Relaxed structures from a DFT study of Co at the coincidence interface of Ru(0001) with N-terminated TiN(111)

They can include metastable forms and reference structures, such as a clean host or a free molecule. Learned potentials proposed many of the starting structures, and made any amorphous part.

A periodic cell (CoN52Ru95Ti39, net moment 1.7 μB), relaxed in r2SCAN with the first 42 atoms held:
187
Lattice="10.8172 0 0 -5.4086 9.368 0 0 0 21.232" pbc="T T T"
Ti 9.142 0.447 17.533
Ti 2.053 4.12 17.533
Ti -0.006 6.266 17.526
Ti 2.904 6.96 17.526
Ti -2.039 8.423 17.533
Ti 0.849 9.133 17.526
Ti 4.146 1.973 17.613
Ti 7.047 2.635 17.568
Ti -0.863 3.334 17.613
Ti 4.995 4.84 17.568
Ti -2.886 5.515 17.568
Ti 5.872 7.684 17.613
Ti 1.249 1.207 17.658
N 6.658 4.33 18.434
N 5.812 1.442 18.498
N 8.687 2.13 18.496
N 3.737 3.673 18.496
N -1.236 5.042 18.498
N 4.58 6.506 18.498
N -3.269 7.188 18.496
N 1.652 5.78 18.646
N -0.401 7.94 18.646
N 2.496 8.638 18.646
N 2.963 0.699 18.653
N 0.832 2.946 18.653
N 5.36 9.345 18.653
Ru 1.287 4.35 20.306
Ru -1.457 8.971 20.306
Ru 3.917 9.037 20.306
Ru 2.669 1.918 20.371
Ru 5.381 1.933 20.412
Ru 8.085 2.048 20.424
Ru -0.076 2.082 20.371
Ru 3.967 4.235 20.424
Ru 6.658 4.33 20.426
Ru -1.445 4.423 20.412
Ru 2.571 6.641 20.393
Ru 5.22 6.634 20.412
Ru -2.897 6.708 20.424
Ru -0.116 6.714 20.393
Ru -4.254 8.991 20.371
Ru 1.291 9.004 20.393
Ru -0.107 0.439 1.219
Ru 2.592 0.421 1.211
Ru 5.293 0.418 1.225
Ru 8.013 0.434 1.213
Ru -1.442 2.778 1.242
Ru 1.258 2.769 1.211
Ru 3.948 2.754 1.243
Ru -0.089 5.11 1.225
Ru 2.6 5.108 1.215
Ru -4.176 7.465 1.241
Ru -1.461 7.457 1.214
Ru 1.247 7.455 1.211
Ru 3.948 7.471 1.225
Ru 6.661 2.777 1.253
Ru -2.816 5.114 1.252
Ru 5.306 5.108 1.254
Ru 1.253 4.336 3.347
Ru -0.109 6.677 3.346
Ru 2.599 6.674 3.346
Ru -1.46 9.011 3.347
Ru 1.248 9.02 3.346
Ru 3.945 9.023 3.346
Ru -0.103 1.996 3.364
Ru 2.601 1.985 3.371
Ru 5.311 1.987 3.364
Ru 8.009 1.996 3.366
Ru -1.458 4.345 3.362
Ru 3.954 4.331 3.362
Ru 6.655 4.335 3.369
Ru -2.815 6.675 3.36
Ru 5.292 6.672 3.372
Ru -4.169 9.018 3.362
Ru -0.106 0.428 5.51
Ru 2.595 0.437 5.503
Ru 5.295 0.438 5.524
Ru 8.002 0.432 5.518
Ru -1.46 2.771 5.502
Ru 1.236 2.777 5.5
Ru 3.941 2.781 5.505
Ru 6.644 2.783 5.514
Ru -2.814 5.111 5.513
Ru -0.109 5.115 5.526
Ru 2.595 5.124 5.52
Ru 5.306 5.128 5.517
Ru -4.161 7.464 5.505
Ru -1.459 7.46 5.52
Ru 1.243 7.46 5.518
Ru 3.949 7.467 5.527
Ru -0.114 1.965 7.622
Ru 2.584 2.001 7.615
Ru 7.98 2.008 7.641
Ru 1.249 4.335 7.623
Ru 3.97 4.358 7.642
Ru -2.815 6.654 7.646
Ru -4.175 9.033 7.626
Ru -1.471 9.019 7.623
Ru 3.958 9.044 7.637
Ru 5.298 2.01 7.654
Ru -1.471 4.333 7.656
Ru 6.649 4.342 7.685
Ru -0.101 6.676 7.653
Ru 2.595 6.697 7.659
Ru 5.303 6.686 7.671
Ru 1.23 9.016 7.654
Co -0.068 0.381 9.704
Ru 7.977 0.395 9.692
Ru 2.624 0.486 9.666
Ru 5.284 0.475 9.702
Ru -1.498 2.664 9.694
Ru 1.178 2.768 9.658
Ru 3.875 2.868 9.689
Ru -0.135 5.091 9.708
Ru 2.554 5.161 9.691
Ru -4.061 7.488 9.699
Ru -1.415 7.478 9.695
Ru 1.232 7.465 9.736
Ru 3.971 7.488 9.731
Ru 6.571 2.739 9.799
Ru -2.739 5.072 9.793
Ru 5.286 5.219 9.812
N 6.657 4.327 11.301
N 5.857 1.42 11.479
N -1.236 5.082 11.483
N 1.653 5.784 11.476
N 4.552 6.478 11.475
N -0.383 7.934 11.47
N 2.501 8.617 11.451
N 10.789 0.005 11.565
N 2.919 0.687 11.629
N 8.774 2.157 11.568
N 0.864 2.905 11.626
N 3.734 3.567 11.586
N -3.337 7.237 11.577
Ti 4.603 0.223 12.547
Ti 7.534 0.946 12.533
Ti -0.391 1.692 12.485
Ti 2.51 2.369 12.511
Ti 5.426 3.083 12.497
Ti 8.356 3.87 12.488
Ti 0.429 4.591 12.549
Ti 3.31 5.259 12.524
Ti 6.213 6.016 12.497
Ti -1.667 6.766 12.533
Ti -3.788 8.894 12.497
Ti 1.256 7.448 12.577
Ti 4.148 8.164 12.55
N 9.162 0.473 13.844
N 4.173 1.93 13.846
N 7.073 2.651 13.804
N -0.839 3.366 13.84
N 5.005 4.807 13.807
N -2.912 5.518 13.805
N 0 6.248 13.828
N 2.921 6.963 13.826
N 5.831 7.68 13.837
N 0.841 9.134 13.827
N 1.25 1.2 13.888
N 2.075 4.09 13.855
N -2.067 8.416 13.854
Ti 5.828 1.425 15.036
Ti 8.734 2.159 15.032
Ti 3.748 3.616 15.038
Ti 6.662 4.326 15.002
Ti -1.23 5.055 15.035
Ti 1.674 5.793 15.041
Ti 4.566 6.501 15.035
Ti -3.317 7.206 15.035
Ti -0.391 7.913 15.042
Ti 2.479 8.642 15.042
Ti 2.925 0.724 15.071
Ti 0.825 2.889 15.069
Ti -5.406 9.364 15.064
N 7.498 0.961 16.239
N 5.409 3.124 16.21
N 8.328 3.845 16.209
N 3.326 5.287 16.239
N 6.245 6.013 16.209
N -1.66 6.737 16.238
N 4.582 0.245 16.255
N -0.401 1.684 16.282
N 2.491 2.396 16.282
N 0.418 4.569 16.253
N 1.252 7.451 16.265
N 4.163 8.17 16.254
N -3.747 8.903 16.282

A periodic cell (CoN52Ru95Ti39, net moment 2.3 μB), relaxed in r2SCAN with the first 42 atoms held:
187
Lattice="10.8172 0 0 -5.4086 9.368 0 0 0 21.232" pbc="T T T"
Ti 9.142 0.447 17.533
Ti 2.053 4.12 17.533
Ti -0.006 6.266 17.526
Ti 2.904 6.96 17.526
Ti -2.039 8.423 17.533
Ti 0.849 9.133 17.526
Ti 4.146 1.973 17.613
Ti 7.047 2.635 17.568
Ti -0.863 3.334 17.613
Ti 4.995 4.84 17.568
Ti -2.886 5.515 17.568
Ti 5.872 7.684 17.613
Ti 1.249 1.207 17.658
N 6.658 4.33 18.434
N 5.812 1.442 18.498
N 8.687 2.13 18.496
N 3.737 3.673 18.496
N -1.236 5.042 18.498
N 4.58 6.506 18.498
N -3.269 7.188 18.496
N 1.652 5.78 18.646
N -0.401 7.94 18.646
N 2.496 8.638 18.646
N 2.963 0.699 18.653
N 0.832 2.946 18.653
N 5.36 9.345 18.653
Ru 1.287 4.35 20.306
Ru -1.457 8.971 20.306
Ru 3.917 9.037 20.306
Ru 2.669 1.918 20.371
Ru 5.381 1.933 20.412
Ru 8.085 2.048 20.424
Ru -0.076 2.082 20.371
Ru 3.967 4.235 20.424
Ru 6.658 4.33 20.426
Ru -1.445 4.423 20.412
Ru 2.571 6.641 20.393
Ru 5.22 6.634 20.412
Ru -2.897 6.708 20.424
Ru -0.116 6.714 20.393
Ru -4.254 8.991 20.371
Ru 1.291 9.004 20.393
Ru -0.108 0.436 1.213
Ru 2.596 0.419 1.213
Ru 5.293 0.414 1.223
Ru 8.014 0.43 1.212
Ru -1.44 2.776 1.242
Ru 1.258 2.769 1.213
Ru 3.95 2.752 1.242
Ru -0.086 5.107 1.223
Ru 2.6 5.105 1.212
Ru -4.175 7.464 1.242
Ru -1.461 7.457 1.212
Ru 1.248 7.453 1.218
Ru 3.947 7.471 1.223
Ru 6.661 2.775 1.252
Ru -2.814 5.112 1.251
Ru 5.307 5.105 1.251
Ru -0.106 6.673 3.349
Ru 2.601 6.67 3.349
Ru 1.251 9.014 3.349
Ru -0.1 1.992 3.362
Ru 2.603 1.982 3.363
Ru 5.314 1.981 3.361
Ru 8.01 1.992 3.357
Ru -1.455 4.341 3.361
Ru 1.256 4.333 3.358
Ru 3.957 4.326 3.357
Ru 6.658 4.33 3.363
Ru -2.813 6.67 3.357
Ru 5.295 6.667 3.36
Ru -4.166 9.014 3.362
Ru -1.456 9.005 3.358
Ru 3.946 9.018 3.357
Ru -0.104 0.422 5.504
Ru 2.603 0.431 5.504
Ru 5.3 0.431 5.525
Ru 8.003 0.425 5.517
Ru -1.457 2.764 5.5
Ru 1.242 2.772 5.504
Ru 3.946 2.772 5.499
Ru 6.646 2.775 5.509
Ru -2.808 5.102 5.51
Ru -0.105 5.108 5.526
Ru 2.6 5.118 5.516
Ru 5.312 5.118 5.51
Ru -4.157 7.457 5.5
Ru -1.452 7.45 5.516
Ru 1.247 7.454 5.541
Ru 3.955 7.456 5.525
Ru -0.107 1.98 7.609
Ru 2.595 1.994 7.609
Ru 7.982 2.003 7.633
Ru 1.255 4.331 7.623
Ru 3.979 4.344 7.633
Ru -2.809 6.642 7.633
Ru -4.154 9.015 7.609
Ru -1.459 9.007 7.624
Ru 3.948 9.02 7.624
Ru 5.303 1.999 7.659
Ru -1.466 4.323 7.659
Ru 6.656 4.33 7.682
Ru -0.076 6.676 7.662
Ru 2.583 6.695 7.66
Ru 5.314 6.667 7.658
Ru 1.236 8.988 7.662
Ru -0.071 0.377 9.661
Ru 7.997 0.381 9.696
Ru 2.624 0.481 9.661
Ru 5.283 0.462 9.726
Ru -1.502 2.657 9.684
Ru 1.189 2.766 9.661
Ru 3.878 2.865 9.683
Ru -0.128 5.075 9.724
Ru 2.565 5.144 9.694
Ru -4.043 7.468 9.684
Ru -1.415 7.467 9.695
Ru 3.994 7.452 9.724
Ru 6.582 2.722 9.797
Ru -2.733 5.068 9.793
Ru 5.3 5.2 9.795
Co 1.246 7.453 9.947
N 6.659 4.329 11.3
N 1.635 5.808 11.441
N -0.367 7.945 11.439
N 2.482 8.609 11.44
N 5.859 1.428 11.478
N -1.244 5.091 11.479
N 4.543 6.474 11.478
N 10.786 0.021 11.631
N 2.919 0.693 11.63
N 8.774 2.165 11.578
N 0.861 2.911 11.632
N 3.726 3.582 11.578
N -3.339 7.246 11.577
Ti 4.603 0.229 12.546
Ti 7.531 0.956 12.533
Ti -0.394 1.716 12.512
Ti 2.512 2.377 12.511
Ti 5.421 3.094 12.49
Ti 8.35 3.878 12.49
Ti 0.423 4.602 12.545
Ti 3.299 5.263 12.533
Ti 6.208 6.023 12.489
Ti -1.67 6.775 12.534
Ti 4.133 8.163 12.544
Ti -3.777 8.899 12.511
Ti 1.25 7.454 12.596
N 4.172 1.936 13.843
N 7.069 2.655 13.803
N -0.842 3.374 13.843
N 5.002 4.813 13.803
N -2.913 5.524 13.803
N -0.004 6.253 13.826
N 2.917 6.968 13.827
N 5.827 7.681 13.842
N 0.836 9.14 13.827
N 9.154 0.475 13.851
N 1.249 1.208 13.898
N 2.071 4.097 13.851
N -2.068 8.421 13.851
Ti 5.825 1.429 15.035
Ti 8.73 2.165 15.036
Ti 3.747 3.619 15.036
Ti 6.658 4.33 14.999
Ti -1.23 5.06 15.034
Ti 1.67 5.798 15.042
Ti 4.562 6.503 15.034
Ti -3.32 7.207 15.036
Ti -0.395 7.917 15.043
Ti 2.474 8.646 15.042
Ti 2.922 0.729 15.072
Ti 0.827 2.897 15.071
Ti 5.406 9.366 15.071
N 7.496 0.964 16.239
N 5.407 3.128 16.209
N 8.325 3.848 16.21
N 3.324 5.288 16.238
N 6.243 6.015 16.209
N -1.662 6.74 16.239
N 4.58 0.248 16.255
N -0.403 1.687 16.283
N 2.49 2.399 16.283
N 0.416 4.572 16.255
N 1.249 7.453 16.267
N 4.161 8.172 16.255
N -3.748 8.905 16.284

A periodic cell (CoN52Ru95Ti39, net moment 1.7 μB), relaxed in r2SCAN with the first 42 atoms held:
187
Lattice="10.8172 0 0 -5.4086 9.368 0 0 0 21.232" pbc="T T T"
Ti 9.142 0.447 17.533
Ti 2.053 4.12 17.533
Ti -0.006 6.266 17.526
Ti 2.904 6.96 17.526
Ti -2.039 8.423 17.533
Ti 0.849 9.133 17.526
Ti 4.146 1.973 17.613
Ti 7.047 2.635 17.568
Ti -0.863 3.334 17.613
Ti 4.995 4.84 17.568
Ti -2.886 5.515 17.568
Ti 5.872 7.684 17.613
Ti 1.249 1.207 17.658
N 6.658 4.33 18.434
N 5.812 1.442 18.498
N 8.687 2.13 18.496
N 3.737 3.673 18.496
N -1.236 5.042 18.498
N 4.58 6.506 18.498
N -3.269 7.188 18.496
N 1.652 5.78 18.646
N -0.401 7.94 18.646
N 2.496 8.638 18.646
N 2.963 0.699 18.653
N 0.832 2.946 18.653
N 5.36 9.345 18.653
Ru 1.287 4.35 20.306
Ru -1.457 8.971 20.306
Ru 3.917 9.037 20.306
Ru 2.669 1.918 20.371
Ru 5.381 1.933 20.412
Ru 8.085 2.048 20.424
Ru -0.076 2.082 20.371
Ru 3.967 4.235 20.424
Ru 6.658 4.33 20.426
Ru -1.445 4.423 20.412
Ru 2.571 6.641 20.393
Ru 5.22 6.634 20.412
Ru -2.897 6.708 20.424
Ru -0.116 6.714 20.393
Ru -4.254 8.991 20.371
Ru 1.291 9.004 20.393
Ru -0.108 0.437 1.211
Ru 2.594 0.42 1.211
Ru 5.293 0.416 1.224
Ru 8.013 0.431 1.213
Ru -1.442 2.776 1.244
Ru 1.258 2.768 1.211
Ru 3.95 2.753 1.244
Ru -0.089 5.107 1.224
Ru 2.601 5.106 1.213
Ru -4.174 7.463 1.244
Ru -1.461 7.456 1.213
Ru 1.248 7.453 1.211
Ru 3.948 7.469 1.224
Ru 6.661 2.776 1.253
Ru -2.815 5.112 1.253
Ru 5.307 5.105 1.253
Ru 1.254 4.332 3.346
Ru -0.107 6.673 3.346
Ru 2.601 6.67 3.346
Ru -1.457 9.008 3.346
Ru 1.25 9.016 3.346
Ru 3.947 9.018 3.345
Ru -0.102 1.993 3.36
Ru 2.603 1.983 3.36
Ru 5.314 1.982 3.363
Ru 8.008 1.992 3.361
Ru -1.456 4.342 3.363
Ru 3.956 4.329 3.361
Ru 6.657 4.331 3.373
Ru -2.812 6.669 3.361
Ru 5.294 6.667 3.363
Ru -4.167 9.013 3.359
Ru -0.103 0.423 5.497
Ru 2.601 0.433 5.497
Ru 5.299 0.432 5.526
Ru 8.004 0.426 5.518
Ru -1.46 2.764 5.504
Ru 1.24 2.771 5.498
Ru 3.946 2.775 5.503
Ru 6.646 2.792 5.511
Ru -2.824 5.095 5.513
Ru -0.107 5.108 5.526
Ru 2.598 5.117 5.517
Ru 5.325 5.11 5.511
Ru -4.157 7.456 5.504
Ru -1.455 7.453 5.518
Ru 1.246 7.454 5.511
Ru 3.955 7.456 5.526
Ru -0.108 1.98 7.607
Ru 2.592 1.995 7.607
Ru 7.972 2.017 7.639
Ru 1.254 4.325 7.62
Ru 3.993 4.347 7.639
Ru -2.818 6.629 7.639
Ru -0.093 6.671 7.649
Ru 2.593 6.687 7.65
Ru -4.154 9.017 7.607
Ru -1.466 9.011 7.62
Ru 1.237 9.004 7.65
Ru 3.952 9.024 7.621
Ru 5.308 2.017 7.657
Ru -1.485 4.322 7.656
Co 6.655 4.33 7.684
Ru 5.323 6.654 7.657
Ru -0.072 0.377 9.66
Ru 7.995 0.377 9.684
Ru 2.625 0.481 9.66
Ru 5.287 0.462 9.696
Ru -1.5 2.661 9.681
Ru 1.187 2.768 9.66
Ru 3.877 2.86 9.681
Ru -0.13 5.081 9.695
Ru 2.558 5.147 9.683
Ru -4.05 7.471 9.681
Ru -1.411 7.47 9.683
Ru 1.242 7.454 9.742
Ru 3.987 7.451 9.698
Ru 6.569 2.726 9.843
Ru -2.731 5.058 9.843
Ru 5.306 5.209 9.844
N 6.658 4.329 11.259
N 5.86 1.442 11.462
N -1.257 5.086 11.463
N 1.65 5.79 11.466
N 4.555 6.467 11.463
N -0.389 7.941 11.463
N 2.492 8.63 11.464
N 10.785 0.02 11.629
N 2.921 0.693 11.629
N 8.78 2.177 11.58
N 0.861 2.913 11.63
N 3.732 3.57 11.58
N -3.352 7.247 11.578
Ti 4.605 0.232 12.545
Ti 7.536 0.957 12.526
Ti -0.393 1.714 12.507
Ti 2.51 2.378 12.508
Ti 5.413 3.089 12.521
Ti 8.357 3.874 12.519
Ti 0.42 4.602 12.544
Ti 3.299 5.258 12.525
Ti 6.209 6.032 12.52
Ti -1.674 6.779 12.527
Ti 4.135 8.16 12.545
Ti -3.775 8.901 12.507
Ti 1.25 7.454 12.576
N 4.173 1.937 13.842
N 7.072 2.657 13.806
N -0.842 3.375 13.843
N 5.002 4.811 13.806
N -2.916 5.525 13.805
N -0.006 6.253 13.822
N 2.917 6.965 13.823
N 5.828 7.681 13.842
N 0.839 9.141 13.823
N 9.157 0.475 13.851
N 1.25 1.208 13.897
N 2.07 4.095 13.851
N -2.069 8.423 13.851
Ti 5.829 1.431 15.036
Ti 8.727 2.164 15.036
Ti 3.747 3.623 15.036
Ti 6.658 4.33 15.009
Ti -1.234 5.062 15.034
Ti 1.67 5.798 15.039
Ti 4.562 6.499 15.035
Ti -3.317 7.205 15.036
Ti -0.394 7.916 15.04
Ti 2.473 8.646 15.04
Ti 2.925 0.732 15.07
Ti 0.823 2.897 15.07
Ti 5.409 9.363 15.069
N 7.497 0.962 16.24
N 5.406 3.127 16.212
N 8.326 3.848 16.212
N 3.322 5.289 16.239
N 6.242 6.016 16.211
N -1.66 6.741 16.24
N 4.581 0.248 16.254
N -0.402 1.685 16.283
N 2.489 2.399 16.283
N 0.416 4.573 16.253
N 1.249 7.453 16.264
N 4.161 8.171 16.254
N -3.747 8.907 16.283

A slab (CoN52Ru95Ti39, net moment 2.1 μB), relaxed in r2SCAN with the first 42 atoms held:
187
Lattice="10.8172 0 0 -5.4086 9.368 0 0 0 32.32" pbc="T T F"
Ti 9.144 0.447 12.426
Ti 2.055 4.119 12.426
Ti -0.004 6.265 12.419
Ti 2.906 6.959 12.419
Ti -2.037 8.423 12.426
Ti 0.85 9.132 12.419
Ti 4.148 1.972 12.506
Ti 7.049 2.635 12.461
Ti -0.861 3.333 12.506
Ti 4.997 4.84 12.461
Ti -2.885 5.514 12.461
Ti 5.874 7.683 12.506
Ti 1.251 1.207 12.551
N 6.66 4.33 13.327
N 5.814 1.442 13.391
N 8.689 2.129 13.389
N 3.739 3.672 13.389
N -1.234 5.041 13.391
N 4.582 6.506 13.391
N -3.267 7.187 13.389
N 2.965 0.698 13.546
N 0.834 2.946 13.546
N 1.654 5.78 13.539
N -0.399 7.939 13.539
N 2.498 8.637 13.539
N 5.362 9.345 13.546
Ru 1.289 4.349 15.199
Ru -1.455 8.971 15.199
Ru 3.919 9.037 15.199
Ru 2.671 1.917 15.264
Ru 5.382 1.933 15.306
Ru 8.087 2.047 15.318
Ru -0.074 2.081 15.264
Ru 3.969 4.234 15.318
Ru 6.66 4.33 15.319
Ru -1.444 4.422 15.306
Ru 2.573 6.64 15.287
Ru 5.222 6.634 15.306
Ru -2.895 6.707 15.318
Ru -0.114 6.713 15.287
Ru -4.252 8.99 15.264
Ru 1.293 9.004 15.287
N 0.007 0.009 6.518
N 2.911 0.729 6.518
N 5.824 1.448 6.506
N 8.743 2.166 6.508
N 0.835 2.884 6.518
N 3.744 3.607 6.508
N 6.659 4.33 6.5
N -1.245 5.047 6.506
N 1.667 5.767 6.503
N 4.581 6.494 6.506
N -3.325 7.216 6.508
N -0.417 7.935 6.503
N 2.502 8.655 6.503
Ti 1.251 7.452 7.244
Ti 4.575 0.246 7.261
Ti 7.489 0.969 7.254
Ti -0.415 1.687 7.273
Ti 2.5 2.409 7.273
Ti 5.41 3.13 7.253
Ti 8.322 3.847 7.253
Ti 0.421 4.567 7.26
Ti 3.334 5.292 7.254
Ti 6.246 6.011 7.253
Ti -1.662 6.728 7.254
Ti 4.165 8.176 7.261
Ti -3.741 8.892 7.273
N 9.162 0.487 8.803
N 1.251 1.207 8.825
N 4.157 1.929 8.804
N 7.078 2.651 8.794
N -0.827 3.363 8.805
N 2.08 4.084 8.803
N 4.997 4.807 8.794
N -2.913 5.531 8.794
N 0.001 6.249 8.787
N 2.918 6.971 8.788
N 5.832 7.698 8.805
N -2.081 8.418 8.803
N 0.834 9.136 8.788
Ti 0.008 0.006 9.946
Ti 2.913 0.732 9.946
Ti 5.809 1.436 9.916
Ti 8.737 2.157 9.917
Ti 0.833 2.884 9.946
Ti 3.74 3.617 9.918
Ti 6.659 4.33 9.888
Ti -1.226 5.04 9.916
Ti 1.672 5.783 9.905
Ti 4.578 6.514 9.917
Ti -3.315 7.215 9.917
Ti -0.405 7.922 9.905
Ti 2.486 8.652 9.905
N 4.578 0.24 11.143
N 7.492 0.962 11.126
N 5.406 3.124 11.11
N 8.33 3.847 11.11
N 0.425 4.571 11.142
N 3.326 5.293 11.126
N 6.242 6.018 11.111
N -1.657 6.735 11.126
N 1.251 7.452 11.139
N 4.159 8.178 11.142
N -0.404 1.688 11.177
N 2.495 2.4 11.176
N -3.747 8.902 11.177
Ru -0.104 0.438 17.337
Ru 2.595 0.418 17.337
Ru 5.296 0.414 17.345
Ru 8.017 0.43 17.335
Ru 1.262 2.766 17.336
Ru -0.085 5.107 17.348
Ru 2.603 5.103 17.337
Ru -1.46 7.457 17.336
Ru 1.25 7.453 17.335
Ru 3.949 7.469 17.346
Ru -1.435 2.777 17.364
Ru 3.952 2.751 17.363
Ru 6.665 2.775 17.376
Ru -2.813 5.112 17.372
Ru 5.309 5.103 17.372
Ru -4.173 7.465 17.365
Ru -0.095 1.992 19.491
Ru 2.604 1.98 19.49
Ru 5.315 1.983 19.483
Ru 8.016 1.994 19.482
Ru -1.453 4.337 19.49
Ru 1.258 4.327 19.472
Ru 3.959 4.323 19.491
Ru 6.661 4.33 19.493
Ru -2.812 6.673 19.485
Ru -0.104 6.672 19.466
Ru 2.605 6.669 19.466
Ru 5.301 6.668 19.484
Ru -4.164 9.015 19.492
Ru -1.459 9.009 19.472
Ru 1.253 9.016 19.472
Ru 3.955 9.019 19.471
Ru -0.105 0.427 21.644
Ru 2.607 0.428 21.643
Ru 5.305 0.424 21.634
Ru 8.013 0.424 21.629
Ru -1.45 2.769 21.631
Ru 1.25 2.771 21.637
Ru 3.953 2.766 21.631
Ru 6.66 2.768 21.64
Ru -2.805 5.115 21.636
Ru -0.1 5.114 21.637
Ru 2.601 5.112 21.633
Ru 5.306 5.114 21.636
Ru -4.159 7.453 21.638
Ru -1.452 7.456 21.631
Ru 1.25 7.455 21.627
Ru 3.953 7.455 21.634
Ru -0.099 1.989 23.776
Ru 2.598 1.989 23.776
Ru 5.317 1.994 23.752
Ru 8.002 1.994 23.751
Ru -1.456 4.329 23.765
Ru 1.249 4.332 23.765
Ru 3.955 4.329 23.764
Ru 6.658 4.319 23.754
Ru -2.805 6.676 23.774
Ru -0.101 6.673 23.766
Ru 2.6 6.672 23.767
Ru 5.303 6.676 23.774
Ru -4.159 9.015 23.767
Ru -1.456 9.012 23.772
Ru 1.25 9.016 23.763
Ru 3.954 9.012 23.772
Ru -0.096 0.425 25.817
Ru 2.597 0.426 25.818
Ru 5.306 0.435 25.805
Ru 8.014 0.436 25.804
Ru -1.459 2.762 25.804
Ru 1.25 2.771 25.815
Ru 3.96 2.761 25.804
Co 6.66 2.769 25.781
Ru -2.814 5.112 25.803
Ru -0.093 5.12 25.815
Ru 2.593 5.117 25.814
Ru 5.316 5.109 25.803
Ru 1.25 7.444 25.813
Ru -4.159 7.46 25.815
Ru -1.45 7.454 25.812
Ru 3.951 7.453 25.812
